Relaxed structures from a DFT study of anatase TiO2 with 1 Sr for Ti and 2 interstitial H in 8 formula units; lowest arrangement found, stress-free

They can include metastable forms, forms that only their symmetry keeps from distorting, and reference structures, such as a clean host or a free molecule. Many lattices were held, and may come from another functional. Learned potentials proposed many of the starting structures, and made any amorphous part.

A crystal, started in the anatase structure (2 H, 16 O, 1 Sr and 7 Ti atoms), loosely relaxed in PBEsol with the lattice free:
26
Lattice="3.7377 3.7731 0.0512 3.7361 -3.7723 -0.0293 -0.0377 -0.103 -10.6377" pbc="T T T"
Ti 3.68 -3.848 -10.372
Ti 3.619 -0.075 -10.287
O 5.511 0.581 -10.251
H 5.511 1.567 -10.312
O 3.932 -1.882 -9.927
O 3.35 1.893 -9.891
O 3.693 -3.812 -8.396
O 3.582 -0.043 -8.298
Ti 3.648 -1.951 -7.936
Ti 3.605 1.876 -7.901
O 5.502 -1.93 -7.498
O 5.5 1.834 -7.512
O 3.618 -2.271 -5.929
O 3.619 2.171 -5.88
O 4.965 -0.057 -5.571
Ti 5.477 -1.804 -5.522
Ti 5.474 1.694 -5.521
H 3.199 -0.061 -5.303
O 2.207 -0.062 -5.153
O 5.547 -1.61 -3.571
O 5.544 1.457 -3.563
Sr 1.836 -0.098 -2.612
Ti 5.546 -0.076 -2.578
O 4.03 -0.083 -1.584
O 7.081 -0.078 -1.6
O 1.816 -0.168 -0.066

A crystal, started in the anatase structure (SrTi7H2O16), loosely relaxed in PBEsol with the lattice free:
{"group": "P2", "cell": {"a": 5.318, "b": 5.314, "c": 10.635, "beta": 90.6}, "sites": [["H", "2e", 0.3113, 0.4404, 0.2459], ["O", "2e", 0.0399, 0.2021, 0.8117], ["O", "2e", 0.0717, 0.6789, 0.218], ["O", "2e", 0.2024, 0.5494, 0.5943], ["O", "2e", 0.2048, 0.9568, 0.4085], ["O", "2e", 0.2519, 0.4966, 0.9655], ["O", "2e", 0.2542, 0.0028, 0.0403], ["O", "2e", 0.4431, 0.3088, 0.2605], ["O", "2e", 0.4531, 0.7891, 0.8117], ["Sr", "1d", 0.5, 0.2602, 0.5], ["Ti", "1a", 0, 0.2396, 0], ["Ti", "1b", 0, 0.7523, 0.5], ["Ti", "1c", 0.5, 0.7535, 0], ["Ti", "2e", 0.2272, 0.5119, 0.7792], ["Ti", "2e", 0.2382, 0.9772, 0.2251]]}

A crystal, started in the anatase structure (SrTi7H2O16), relaxed in PBEsol with the lattice free:
{"group": "P2", "cell": {"a": 5.3, "b": 5.3, "c": 10.649, "beta": 91.58}, "sites": [["H", "2e", 0.2743, 0.4569, 0.271], ["O", "2e", 0.021, 0.7082, 0.2385], ["O", "2e", 0.054, 0.2072, 0.688], ["O", "2e", 0.2438, 0.99, 0.458], ["O", "2e", 0.2481, 0.4978, 0.537], ["O", "2e", 0.2932, 0.4223, 0.9059], ["O", "2e", 0.2989, 0.0151, 0.0919], ["O", "2e", 0.4065, 0.3252, 0.2775], ["O", "2e", 0.4734, 0.7878, 0.6882], ["Sr", "1a", 0, 0.713, 0], ["Ti", "1b", 0, 0.2389, 0.5], ["Ti", "1c", 0.5, 0.2195, 0], ["Ti", "1d", 0.5, 0.7512, 0.5], ["Ti", "2e", 0.2402, 0.9827, 0.2717], ["Ti", "2e", 0.2531, 0.4903, 0.7247]]}

A crystal, started in the anatase structure (SrTi7H2O16), relaxed in r2SCAN+rVV10 with the lattice free:
{"group": "P2", "cell": {"a": 5.311, "b": 5.31, "c": 10.644, "beta": 91.46}, "sites": [["H", "2e", 0.2184, 0.451, 0.2271], ["O", "2e", 0.0268, 0.7874, 0.8117], ["O", "2e", 0.0887, 0.3217, 0.2203], ["O", "2e", 0.2015, 0.0182, 0.4079], ["O", "2e", 0.2056, 0.4248, 0.5944], ["O", "2e", 0.2526, 0.4982, 0.9635], ["O", "2e", 0.2566, 0.9893, 0.0416], ["O", "2e", 0.4476, 0.2081, 0.8119], ["O", "2e", 0.4785, 0.7091, 0.2611], ["Sr", "1d", 0.5, 0.7154, 0.5], ["Ti", "1a", 0, 0.7515, 0], ["Ti", "1b", 0, 0.222, 0.5], ["Ti", "1c", 0.5, 0.2383, 0], ["Ti", "2e", 0.249, 0.4915, 0.7757], ["Ti", "2e", 0.2596, 0.9821, 0.2281]]}

A crystal, started in the anatase structure (SrTi7H2O16), relaxed in LDA with the lattice free:
{"group": "P2", "cell": {"a": 5.242, "b": 5.242, "c": 10.573, "beta": 91.74}, "sites": [["H", "2e", 0.2362, 0.4653, 0.2326], ["O", "2e", 0.0292, 0.7907, 0.8118], ["O", "2e", 0.1011, 0.3309, 0.2247], ["O", "2e", 0.2022, 0.0119, 0.4083], ["O", "2e", 0.2072, 0.4206, 0.5944], ["O", "2e", 0.251, 0.4968, 0.9628], ["O", "2e", 0.2558, 0.9903, 0.0426], ["O", "2e", 0.4415, 0.2029, 0.8121], ["O", "2e", 0.4758, 0.7029, 0.2612], ["Sr", "1d", 0.5, 0.7092, 0.5], ["Ti", "1a", 0, 0.7504, 0], ["Ti", "1b", 0, 0.2167, 0.5], ["Ti", "1c", 0.5, 0.2378, 0], ["Ti", "2e", 0.2427, 0.4903, 0.7751], ["Ti", "2e", 0.2616, 0.9853, 0.2286]]}
